Relaxed structures: amorphous SiO2/HfO2 with an oxide layer of 75% V and 25% Ra

Each slab has the added oxide between SiO2 below and HfO2 above. Learned potentials melted, quenched and relaxed it. DFT then relaxed only its middle, for up to 12 steps.

A slab (Hf24O113Ra2Si24V6), relaxed in r2SCAN:
169
Lattice="10.5 0 0 0 10.5 0 0 0 30" pbc="T T F"
O 5.556 5.339 5.272
O 2.915 6.08 5.299
O 3.831 10.454 5.312
O 4.749 7.971 5.393
O 6.627 9.704 5.416
O 1.243 9.675 5.547
O 7.293 3.114 5.824
Si 4.431 6.442 5.778
O 9.223 9.119 5.814
O 1.045 4.351 5.933
O 0.517 7.113 5.931
Si 5.069 9.499 5.851
Si 2.395 0.167 6.11
O 1.891 1.73 6.165
O 9.864 2.401 6.236
Si 1.555 5.878 6.189
Si 6.113 4.17 6.271
Si 0.204 8.68 6.323
Si 7.862 9.688 6.492
Si 0.844 2.901 6.669
O 4.822 3.277 6.743
Si 8.362 2.306 6.802
O 8.015 0.734 6.981
O 4.457 6.346 7.392
O 5.171 9.845 7.451
O 6.718 4.893 7.61
O 2.683 10.059 7.597
O 7.599 8.615 7.707
O 1.917 5.953 7.77
O 0.293 8.938 7.93
Si 4.509 2.993 8.323
O 8.348 3.036 8.273
O 0.941 3.118 8.283
Si 4.021 10.445 8.432
O 3.85 1.557 8.522
Si 3.371 5.82 8.455
Si 7.117 3.914 8.853
O 3.652 4.265 8.872
O 5.883 2.933 9.182
Si 7.626 8.485 9.296
Si 10.337 9.328 9.41
O 9.618 0.296 9.562
O 3.438 6.67 9.819
O 6.794 7.208 9.781
O 9.16 8.288 9.833
Si 0.88 2.937 9.899
O 4.064 9.772 9.87
O 6.926 9.821 9.892
O 7.527 4.736 10.178
O 1.738 1.602 10.32
O 1.139 9.418 10.369
O 9.876 2.696 10.503
O 1.408 4.262 10.659
Si 9.431 1.204 10.924
Si 6.902 6.042 10.89
Si 1.463 0.274 11.241
Si 3.981 6.55 11.344
O 5.404 5.782 11.397
Si 6.97 10.301 11.431
O 7.916 1.128 11.508
Si 4.103 9.656 11.482
O 4.142 8.085 11.886
O 0.045 0.62 11.999
O 5.453 10.438 11.987
Si 1.54 4.972 12.113
O 2.807 10.442 12.074
O 3.044 5.586 12.237
O 0.623 6.319 12.239
O 7.796 6.497 12.158
O 7.734 9.149 12.242
Si 7.993 7.804 13.07
O 1.124 3.988 13.333
V 0.583 7.242 13.759
O 9.438 7.904 13.752
O 1.649 8.414 13.83
O 6.973 7.91 14.357
O 8.873 5.097 14.851
O 9.748 2.352 15.056
Hf 0.253 4.185 15.108
O 0.826 6.154 15.075
O 8.799 10.074 15.229
V 7.752 8.728 15.723
O 3.498 6.208 15.84
V 9.825 0.881 15.91
O 0.934 0.564 16.305
O 1.816 3.653 16.357
V 8.458 5.608 16.424
O 8.565 7.476 16.608
O 6.532 9.334 16.584
O 3.907 1.309 16.688
Ra 6.315 2.192 16.668
O 7.03 4.939 16.762
V 3.041 5.01 16.825
O 9.715 4.709 17.228
O 9.035 1.153 17.34
O 4.424 4.134 17.256
Hf 2.265 1.686 17.462
Ra 4.071 8.303 17.785
O 2.744 5.705 18.385
O 2.733 0.163 18.87
O 0.573 2.423 18.946
O 3.138 2.658 19.15
O 5.398 6.191 19.135
O 8.232 6.399 19.073
O 8.172 9.765 19.117
O 5.286 10.394 19.137
O 8.423 2.893 19.186
O 0.23 6.43 19.232
O 0.198 9.782 19.178
O 5.534 2.655 19.265
Hf 4.356 4.52 19.398
Hf 9.418 4.72 19.412
Hf 9.447 1.016 19.454
Hf 9.416 8.107 19.567
V 4.28 1.17 19.768
O 2.665 8.094 20.21
Hf 1.631 2.823 20.64
Hf 1.667 6.42 20.595
Hf 6.75 6.416 20.609
Hf 1.677 9.832 20.565
Hf 6.777 9.791 20.647
Hf 7.009 2.882 20.708
O 2.789 4.666 20.729
O 8.003 1.066 20.899
O 8.011 4.686 20.889
O 0.247 4.436 20.982
O 8.045 8.091 20.986
O 0.311 1.101 21.094
O 2.983 1.072 21.059
O 5.524 4.528 21.108
O 0.281 8.119 21.149
O 5.567 8.162 21.085
O 5.48 1.107 21.174
O 1.424 2.841 22.767
O 6.674 2.841 22.765
O 1.425 6.341 22.769
O 6.675 6.343 22.767
O 1.428 9.836 22.772
O 6.676 9.839 22.768
O 4.147 2.849 22.961
O 9.397 2.84 22.959
O 9.398 6.344 22.963
O 4.146 6.352 22.963
O 4.147 9.847 22.962
O 9.399 9.841 22.962
Hf 0.013 1.092 23.25
Hf 5.262 1.097 23.248
Hf 0.012 4.593 23.25
Hf 5.262 4.6 23.249
Hf 0.016 8.093 23.254
Hf 5.265 8.098 23.251
Hf 7.925 2.84 24.349
Hf 2.677 2.848 24.351
Hf 2.677 6.348 24.355
Hf 7.927 6.342 24.352
Hf 2.68 9.845 24.356
Hf 7.928 9.841 24.352
O 1.381 1.097 24.724
O 6.63 1.095 24.724
O 1.381 4.598 24.725
O 6.631 4.596 24.723
O 1.386 8.092 24.73
O 6.635 8.093 24.725
O 3.823 1.099 24.773
O 9.072 1.091 24.774
O 3.823 4.599 24.775
O 9.072 4.59 24.773
O 3.829 8.1 24.782
O 9.077 8.093 24.78

A slab (Hf24O113Ra2Si24V6), relaxed in r2SCAN:
169
Lattice="10.5 0 0 0 10.5 0 0 0 30" pbc="T T F"
O 7.792 6.409 5.288
O 9.318 0.576 5.401
O 6.5 4.325 5.441
O 5.131 6.697 5.396
O 0.735 9.336 5.425
O 4.4 3.028 5.478
O 9.634 3.344 5.572
O 7.236 1.981 5.726
O 1.735 3.892 5.663
O 2.828 7.731 5.685
O 10.344 5.91 5.779
Si 6.416 5.857 5.862
Si 5.953 2.95 6.043
O 9.013 8.357 6.041
Si 8.843 1.992 6.061
Si 9.833 9.723 6.138
Si 0.259 4.372 6.182
Si 9.035 6.769 6.243
Si 2.049 9.017 6.283
Si 3.193 3.701 6.391
O 2.794 10.474 6.39
Si 3.943 6.858 6.498
O 3.531 5.275 6.872
O 3.059 2.506 7.513
O 6.294 5.914 7.492
O 9.304 1.963 7.63
O 5.747 2.725 7.632
Si 2.815 0.906 7.743
O 4.352 7.884 7.735
O 9.842 10.011 7.738
O 0.318 4.396 7.809
O 8.743 6.346 7.816
O 1.593 8.544 7.765
O 1.346 0.961 8.434
Si 10.226 0.905 8.464
O 3.918 0.04 8.628
Si 7.461 5.685 8.594
O 7.516 4.09 8.911
Si 4.296 8.962 8.991
Si 6.275 3.048 9.106
Si 0.642 5.043 9.242
O 1.541 6.384 9.178
Si 1.632 7.997 9.271
O 5.71 8.95 9.789
O 6.814 1.749 9.911
O 3.066 8.415 9.922
O 9.804 1.087 9.989
O 5.005 3.638 9.957
O 6.996 6.328 9.989
O 1.434 3.899 10.072
O 9.835 5.454 10.143
O 0.414 8.669 10.075
O 8.314 8.866 10.684
Si 6.724 8.96 11.072
Si 9.835 8.773 11.274
Si 6.859 1.464 11.518
Si 9.899 1.209 11.595
Si 4.784 3.708 11.576
Si 6.788 6.117 11.596
Si 1.48 3.622 11.666
Si 9.784 5.78 11.748
O 6.499 10.4 11.818
O 8.397 1.726 12.049
O 0.661 2.217 11.971
O 3.149 3.631 11.985
O 5.553 5.111 12.003
O 6.435 7.658 12.036
O 10.056 7.363 12.097
O 10.125 10.159 12.11
O 5.693 2.446 12.166
O 8.218 5.537 12.18
O 0.525 4.835 12.357
O 9.88 1.915 14.589
O 7.518 3.515 14.58
O 1.973 9.364 14.62
O 1.879 3.215 14.736
O 4.734 3.632 14.711
O 8.093 8.89 15.264
O 3.722 1.062 15.356
V 3.435 2.784 15.432
V 6.347 4.018 15.542
V 0.499 2.4 15.639
V 2.454 10.296 15.829
O 9.051 6.492 15.927
O 6.393 5.689 15.994
Ra 7.974 0.909 16.23
Ra 1.225 6.738 16.209
O 1.139 0.907 16.335
O 4.002 6.714 16.409
V 8.454 7.895 16.52
O 10.243 3.277 16.857
O 6.477 3.098 16.961
O 3.27 3.303 16.986
O 2.954 9.244 17.028
O 9.974 8.671 17.09
V 5.376 6.572 17.231
O 6.583 7.976 17.201
O 5.256 5.188 18.398
O 1.351 4.837 18.69
O 8.267 10.075 18.744
O 8.371 2.275 18.799
O 8.401 4.788 18.8
O 1.416 7.557 18.821
O 4.791 7.573 18.847
O 1.36 2.311 18.917
O 8.411 7.55 18.899
O 1.337 10.049 18.947
O 4.919 10.096 18.852
O 4.846 2.547 19.033
Hf 2.988 3.507 19.111
Hf 6.711 3.596 19.087
Hf 10.12 3.615 19.077
Hf 6.61 8.902 19.204
Hf 10.122 8.883 19.151
Hf 3.096 8.987 19.173
Hf 1.401 6.221 20.317
Hf 1.321 0.959 20.417
Hf 4.888 1.014 20.386
Hf 8.347 0.972 20.375
O 3.236 5.085 20.381
Hf 4.912 6.234 20.398
Hf 8.415 6.167 20.353
O 6.593 5.07 20.567
O 10.171 5.078 20.555
O 10.037 10.346 20.622
O 3.142 10.39 20.635
O 6.622 10.361 20.678
O 3.055 2.385 20.841
O 6.682 2.39 20.799
O 10.09 2.394 20.79
O 3.135 7.631 20.811
O 6.591 7.623 20.801
O 10.173 7.595 20.8
O 1.375 1.234 22.497
O 4.872 1.235 22.497
O 8.373 1.235 22.498
O 1.375 6.485 22.489
O 4.876 6.486 22.489
O 8.377 6.486 22.49
O 1.375 3.761 22.687
O 4.872 3.76 22.684
O 8.374 3.762 22.686
O 1.375 9.012 22.686
O 4.88 9.014 22.686
O 8.378 9.015 22.683
Hf 3.123 2.643 22.979
Hf 6.622 2.646 22.976
Hf 10.123 2.646 22.978
Hf 3.127 7.898 22.969
Hf 6.628 7.898 22.97
Hf 10.125 7.897 22.972
Hf 1.376 5.233 24.074
Hf 4.874 5.234 24.072
Hf 8.375 5.234 24.074
Hf 1.375 10.481 24.08
Hf 4.878 10.481 24.079
Hf 8.377 10.482 24.08
O 3.124 6.526 24.442
O 6.625 6.529 24.444
O 10.128 6.527 24.446
O 3.123 1.274 24.455
O 6.62 1.278 24.453
O 10.127 1.276 24.453
O 3.125 4.084 24.504
O 6.623 4.088 24.498
O 10.124 4.086 24.501
O 3.128 9.332 24.499
O 6.63 9.334 24.502
O 10.123 9.333 24.504

A slab (Hf24O113Ra2Si24V6), relaxed in r2SCAN:
169
Lattice="10.5 0 0 0 10.5 0 0 0 30" pbc="T T F"
O 3.676 7.601 5.233
O 5.307 5.463 5.448
O 3.082 10.198 5.367
O 2.122 2.226 5.529
O 2.661 4.949 5.523
O 0.123 4.007 5.725
O 5.762 9.239 5.74
Si 3.829 6.07 5.83
Si 4.127 9.036 5.912
O 0.396 0.261 5.958
O 7.866 4.524 5.982
O 7.292 7.121 5.973
O 8.358 9.813 6.037
Si 1.979 0.696 6.105
O 8.884 2.026 6.083
Si 1.704 3.715 6.086
Si 6.698 5.622 6.329
Si 9.169 3.607 6.407
Si 7.172 8.71 6.406
Si 9.377 0.523 6.535
O 3.804 6.419 7.413
O 4.008 9.13 7.529
O 2.336 0.606 7.7
O 1.901 3.538 7.689
O 6.119 5.39 7.881
O 9.402 3.874 7.992
O 7.287 8.563 8.04
O 9.405 0.626 8.162
O 8.967 6.445 8.276
Si 3.455 10.267 8.524
Si 4.685 5.792 8.604
Si 9.754 5.168 8.897
O 0.86 5.498 8.949
O 4.608 0.813 9.047
Si 8.414 7.812 8.95
Si 1.992 4.287 9.101
O 3.552 4.78 9.296
O 9.599 8.901 9.315
Si 9.535 0.018 9.64
O 5.228 6.725 9.783
O 2.882 9.339 9.763
O 1.484 3.211 10.211
O 9.093 4.925 10.298
O 0.314 0.726 10.396
O 8.17 0.358 10.459
O 7.846 7.556 10.512
Si 4.494 1.258 10.633
O 2.9 1.126 10.932
Si 1.416 1.78 11.024
O 4.824 2.761 11.107
Si 2.57 8.608 11.158
O 5.559 0.229 11.316
Si 4.772 6.599 11.324
O 3.275 7.159 11.332
O 0.986 8.16 11.274
Si 7.136 0.252 11.713
Si 9.175 4.881 11.877
O 4.934 5.159 11.946
O 9.147 3.304 12.175
O 5.774 7.549 12.185
O 0.113 5.556 12.348
V 7.503 7.583 12.272
Si 4.466 3.692 12.418
O 7.981 5.823 12.428
O 2.97 9.423 12.508
O 7.554 9.369 12.467
O 1.141 2.02 12.6
O 7.278 1.558 12.65
V 0.465 7.245 12.679
O 2.883 3.836 12.812
O 9.502 7.86 13.046
Si 8.462 2.394 13.336
O 5.245 3.203 13.71
Si 1.921 2.888 13.756
O 1.728 7.537 13.848
O 0.812 9.894 13.929
Si 2.23 9.17 13.951
O 9.399 1.362 14.088
O 7.278 7.37 14.311
O 8.224 3.609 14.433
O 0.718 3.74 14.581
O 2.865 2.124 14.819
O 3.132 9.464 15.237
Hf 9.915 10.377 15.229
V 9.64 4.118 15.341
O 7.79 9.726 15.34
Hf 4.76 3.005 15.633
V 8.072 8.102 15.603
O 9.289 5.679 15.732
O 6.451 1.566 15.753
O 9.835 8.319 15.935
O 3.363 4.609 16.022
O 0.891 0.702 16.284
O 6.101 4.396 16.254
Hf 2.872 0.37 16.818
O 9.388 3.33 16.836
O 1.137 6.205 16.897
Ra 4.594 7.232 16.909
O 8.999 0.772 16.979
V 7.246 0.975 17.103
O 4.196 1.775 17.147
V 2.168 4.855 17.217
O 7.563 7.608 17.198
O 1.339 3.458 17.709
Hf 7.413 4.244 17.651
Hf 9.958 7.087 17.767
Hf 0.203 1.803 17.89
O 3.391 9.367 17.978
O 6.532 10.186 17.979
O 7.185 2.309 18.212
O 8.891 5.506 18.447
O 1.797 0.768 18.634
O 3.05 5.367 18.568
O 6.088 4.744 18.931
O 9.304 8.989 18.86
Hf 7.269 8.671 19.294
O 5.639 7.523 19.37
O 0.355 6.831 19.483
O 9.714 1.619 19.557
Hf 2.668 9.597 19.89
O 2.844 7.675 20.19
Ra 5.338 1.98 20.261
Hf 9.59 10.413 20.42
Hf 9.424 5.714 20.521
Hf 2.412 5.863 20.488
Hf 6.099 5.93 20.497
O 7.928 7.142 20.464
O 7.664 9.946 20.822
O 0.852 9.766 20.938
O 4.193 10.145 20.877
O 7.746 4.628 20.985
O 0.713 4.776 20.981
O 4.241 4.979 20.967
O 2.49 0.729 22.611
O 5.99 0.732 22.605
O 9.481 0.731 22.608
O 2.492 5.98 22.615
O 5.995 5.983 22.617
O 9.483 5.981 22.619
O 2.495 3.452 22.804
O 5.991 3.454 22.809
O 9.49 3.455 22.807
O 2.493 8.701 22.807
O 5.996 8.701 22.81
O 9.492 8.701 22.807
Hf 0.743 4.568 23.096
Hf 4.243 4.568 23.098
Hf 7.741 4.571 23.101
Hf 0.742 9.816 23.092
Hf 4.245 9.815 23.091
Hf 7.743 9.817 23.091
Hf 2.492 1.979 24.194
Hf 5.991 1.977 24.194
Hf 9.489 1.98 24.193
Hf 2.494 7.231 24.199
Hf 5.995 7.23 24.203
Hf 9.492 7.232 24.203
O 0.735 0.684 24.564
O 4.245 0.681 24.564
O 7.738 0.684 24.565
O 0.743 3.124 24.616
O 4.24 3.124 24.623
O 7.741 3.126 24.623
O 0.744 5.934 24.571
O 4.243 5.934 24.573
O 7.74 5.934 24.581
O 0.743 8.377 24.621
O 4.244 8.376 24.621
O 7.745 8.379 24.625

A slab (Hf24O113Ra2Si24V6), relaxed in r2SCAN:
169
Lattice="10.5 0 0 0 10.5 0 0 0 30" pbc="T T F"
O 2.317 4.683 5.13
O 4.77 3.497 5.324
O 10.159 4.002 5.293
O 4.715 6.122 5.401
O 7.372 3.883 5.683
Si 3.841 4.795 5.723
O 1.594 2.268 5.904
Si 1.159 3.825 5.919
O 6.919 7.622 5.935
O 6.469 1.469 6.156
Si 6.066 3.047 6.207
Si 8.874 3.632 6.244
O 2.811 0.039 6.277
O 8.157 9.908 6.277
Si 5.41 7.195 6.411
O 8.982 2.022 6.538
O 4.389 8.449 6.479
O 9.612 7.793 6.691
Si 7.846 0.887 6.833
Si 8.081 8.376 6.819
Si 2.26 1.358 7.053
Si 3.17 9.232 7.17
O 3.602 4.779 7.322
O 1.856 8.238 7.337
O 1.033 4.197 7.506
O 8.996 4.578 7.567
O 5.712 3.369 7.779
Si 0.318 7.854 7.812
O 3.384 2.216 7.865
O 5.585 6.609 7.926
O 1.217 0.791 8.156
Si 4.162 3.597 8.264
O 7.768 0.681 8.419
Si 10.361 4.846 8.42
O 7.567 8.204 8.378
O 3.718 9.927 8.546
O 0.245 6.421 8.586
O 10.392 9.069 8.788
Si 6.567 7.148 9.096
Si 0.341 0.091 9.297
O 9.723 1.206 9.653
O 10.398 3.894 9.682
Si 8.158 1.534 9.776
O 3.731 3.938 9.796
O 7.327 5.904 9.883
O 5.584 8.152 9.901
Si 4.485 9.364 9.901
O 7.714 3.131 10.009
O 5.205 0.153 10.525
O 1.152 0.073 10.703
O 2.93 6.269 10.757
Si 7.67 4.576 10.855
Si 2.982 4.68 11.047
O 3.413 8.813 10.966
O 7.629 0.794 11.109
Si 10.498 3.764 11.284
O 1.483 4.347 11.569
O 9.12 4.585 11.668
Si 6.197 0.473 11.758
Si 3.397 7.435 11.802
O 0.035 2.267 11.928
Si 1.113 1.017 12.029
O 6.535 4.729 12.006
O 2.563 1.816 12.159
O 3.962 4.375 12.332
O 4.85 6.864 12.325
O 5.525 1.854 12.376
Si 5.236 5.344 12.76
O 6.351 9.803 12.869
O 2.415 7.711 13.034
V 3.972 1.884 13.198
O 10.179 7.98 13.248
O 0.94 0.041 13.289
V 1.053 8.732 13.681
O 3.986 0.438 13.9
O 5.333 5.326 14.364
O 4.048 2.761 14.738
V 6.571 9.828 14.68
O 6.72 0.973 15.026
O 8.542 4.232 14.998
O 1.118 8.515 15.292
O 7.771 8.929 15.364
Ra 9.463 6.813 15.677
O 5.214 9.628 15.725
Hf 4.856 1.239 16
Hf 4.598 4.495 15.976
O 6.131 3.185 16.183
V 7.882 3.612 16.341
O 2.505 4.43 16.259
O 3.023 0.489 16.475
O 8.821 2.22 16.888
O 7.841 4.897 17.43
O 5.179 5.732 17.371
Si 1.859 0.438 17.519
V 1.594 3.714 17.484
O 0.217 4.621 17.532
O 0.439 10.098 17.512
O 4.111 2.87 17.601
O 1.167 1.954 17.658
O 5.684 1.01 17.917
O 0.094 7.259 18.1
Hf 9.508 1.007 18.229
Ra 5.848 8.769 18.24
O 7.939 10.488 18.85
V 5.246 2.386 18.859
O 2.409 10.313 18.947
Hf 6.197 5.359 19.021
O 2.065 4.158 19.094
O 7.552 6.893 19.105
O 6.833 3.251 19.197
O 2.29 7.228 19.329
Hf 0.813 8.748 19.277
Hf 0.665 5.829 19.383
O 9.447 2.142 19.845
O 4.68 4.086 19.868
O 5.047 6.638 20.027
O 10.194 10.194 20.12
O 4.397 1.641 20.174
O 9.6 4.982 20.345
O 10.354 7.412 20.549
O 4.479 9.156 20.659
Hf 8.388 0.045 20.816
Hf 8.277 3.449 20.764
Hf 3.076 3.601 20.843
Hf 8.455 6.894 20.82
Hf 3.151 0.083 20.853
Hf 3.512 7.368 20.877
O 2.101 1.872 21.337
O 7.215 5.235 21.267
O 2.183 5.377 21.305
O 7.581 8.771 21.284
O 1.968 8.947 21.291
O 7.343 1.731 21.402
O 3.26 0.069 22.97
O 8.511 0.062 22.978
O 3.258 3.571 22.974
O 8.509 3.568 22.977
O 3.253 7.078 22.972
O 8.505 7.067 22.976
O 0.734 0.07 23.165
O 5.985 0.069 23.171
O 0.733 3.571 23.166
O 5.985 3.569 23.171
O 0.729 7.072 23.166
O 5.98 7.069 23.168
Hf 1.85 1.82 23.455
Hf 7.1 1.818 23.464
Hf 1.847 5.323 23.456
Hf 7.097 5.321 23.462
Hf 1.849 8.821 23.454
Hf 7.099 8.819 23.461
Hf 4.513 0.068 24.555
Hf 9.768 0.066 24.557
Hf 4.513 3.568 24.558
Hf 9.765 3.568 24.559
Hf 4.51 7.071 24.556
Hf 9.763 7.069 24.558
O 3.221 1.822 24.927
O 8.474 1.821 24.933
O 3.218 5.325 24.927
O 8.472 5.321 24.932
O 3.22 8.825 24.928
O 8.472 8.818 24.934
O 0.414 1.818 24.979
O 5.662 1.818 24.984
O 0.412 5.32 24.981
O 5.659 5.32 24.984
O 0.414 8.819 24.981
O 5.661 8.817 24.984

A slab (Hf24O113Ra2Si24V6), relaxed in r2SCAN:
169
Lattice="10.5 0 0 0 10.5 0 0 0 30" pbc="T T F"
O 1.498 8.148 5.203
O 4.139 8.991 5.333
O 9.318 9.075 5.305
O 3.448 6.298 5.623
O 6.758 9.815 5.573
Si 2.994 7.885 5.806
Si 0.307 8.926 5.994
O 0.81 10.486 6.098
Si 8.231 9.89 6.231
Si 5.265 9.789 6.259
O 5.073 0.924 6.434
O 8.931 0.849 6.623
O 4.364 3.748 6.664
O 0.397 2.699 6.875
Si 3.603 5.219 6.884
Si 0.012 1.104 6.986
Si 4.455 2.186 7.271
O 2.082 4.79 7.314
O 2.825 8.132 7.414
O 10.45 8.149 7.413
O 2.952 1.601 7.469
O 5.263 8.869 7.636
O 8.076 9.159 7.664
Si 1.056 3.74 7.984
O 4.382 6.175 7.992
O 8.307 6.559 8.084
Si 9.045 8.014 8.242
Si 4.171 7.804 8.272
O 0.596 0.721 8.484
O 5.297 2.321 8.669
Si 2.056 1.378 8.802
O 6.665 4.502 8.785
O 10.365 4.466 8.791
O 1.777 2.931 9.198
Si 7.511 5.826 9.302
Si 6.12 3.203 9.704
O 3.994 8.14 9.803
O 9.045 8.314 9.851
O 3.003 0.761 9.97
O 6.749 7.086 10.057
O 7.043 2.057 10.45
Si 9.977 4.513 10.354
O 8.541 5.249 10.426
Si 7.655 8.293 10.749
O 6.953 9.779 10.808
O 5.181 3.813 10.877
O 9.832 3.052 11.001
O 0.619 5.309 11.126
O 0.931 0.939 11.308
Si 3.525 8.128 11.334
Si 7.356 0.759 11.398
Si 2.437 0.455 11.471
O 2.55 6.873 11.531
O 8.954 0.655 11.554
O 2.592 9.395 11.671
Si 10.132 1.706 11.791
Si 1.188 6.372 12.174
O 4.873 8.174 12.22
O 8.024 7.821 12.255
O 0.104 7.529 12.507
V 5.126 4.117 12.628
O 3.067 1.188 12.774
O 6.798 1.049 12.915
O 4.028 5.208 12.883
O 6.64 4.637 13.247
Si 9.163 7.144 13.162
O 9.142 5.504 13.291
O 10.333 2.016 13.381
O 1.393 5.634 13.614
O 4.742 2.796 13.74
V 4.905 8.299 14.012
Si 3.318 2.126 14.067
O 3.116 8.194 14.091
O 6.341 9.366 14.147
O 2.184 3.268 14.27
V 8.037 4.571 14.337
Si 6.996 0.319 14.382
O 0.999 10.372 14.4
O 5.479 6.885 14.473
O 8.618 0.19 14.701
V 10.237 0.901 14.723
O 8.999 7.615 14.692
O 8.527 3.085 14.802
V 1.734 4.793 15.076
O 3.373 1.38 15.526
Hf 2.255 9.056 15.636
O 6.249 0.946 15.705
O 3.011 5.579 15.685
O 7.745 5.318 15.777
O 4.436 9.225 15.91
Si 9.867 7.379 16.041
O 0.285 5.963 16.099
O 0.43 8.558 16.058
O 0.172 1.569 16.229
Hf 4.681 0.403 16.825
O 1.562 3.86 16.758
Ra 5.553 6.282 16.977
O 2.557 7.722 17.248
O 2.318 10.369 17.271
Hf 1.937 1.959 17.392
O 8.964 7.624 17.36
Ra 8.904 3.453 17.66
Hf 1.753 5.814 17.78
O 3.813 1.817 18.28
O 3.464 5.255 18.615
O 7.134 5.093 18.711
O 6.547 8.202 18.736
O 0.288 4.918 18.823
O 4.382 9.914 18.787
O 7.726 10.484 18.776
Hf 2.196 8.949 18.868
Hf 8.828 8.803 18.971
O 0.191 9.678 19.007
O 1.124 1.895 19.122
O 1.244 7.218 19.394
O 3.737 7.745 19.793
V 5.391 8.496 19.9
Hf 4.134 0.924 20.149
O 8.919 7.182 20.199
O 5.78 1.9 20.29
O 9.155 1.967 20.269
Hf 0.208 0.684 20.43
Hf 7.524 0.935 20.5
Hf 3.867 5.758 20.505
Hf 7.362 5.755 20.461
Hf 0.146 5.893 20.494
O 2.241 10.278 20.667
O 5.799 7.225 20.943
O 5.638 9.928 20.948
O 5.513 4.73 20.991
O 9.026 4.726 21.02
O 2.076 4.992 21.031
O 9.035 9.936 20.988
O 0.346 0.703 22.634
O 3.831 0.696 22.628
O 7.351 0.698 22.633
O 3.848 5.948 22.632
O 0.348 5.952 22.628
O 7.329 5.951 22.633
O 0.342 3.429 22.831
O 3.84 3.419 22.815
O 7.336 3.425 22.821
O 0.346 8.675 22.821
O 3.844 8.671 22.823
O 7.348 8.675 22.831
Hf 2.094 4.543 23.112
Hf 5.586 4.545 23.116
Hf 9.089 4.54 23.114
Hf 2.095 9.793 23.114
Hf 5.594 9.786 23.112
Hf 9.098 9.794 23.12
Hf 0.342 1.957 24.217
Hf 3.838 1.956 24.209
Hf 7.339 1.959 24.212
Hf 0.346 7.209 24.211
Hf 3.844 7.205 24.216
Hf 7.343 7.204 24.218
O 2.09 0.665 24.589
O 5.589 0.664 24.576
O 9.096 0.666 24.591
O 2.096 3.107 24.64
O 5.586 3.105 24.64
O 9.085 3.106 24.639
O 2.096 5.915 24.583
O 5.589 5.913 24.594
O 9.091 5.915 24.58
O 2.094 8.357 24.642
O 5.593 8.355 24.643
O 9.098 8.355 24.643
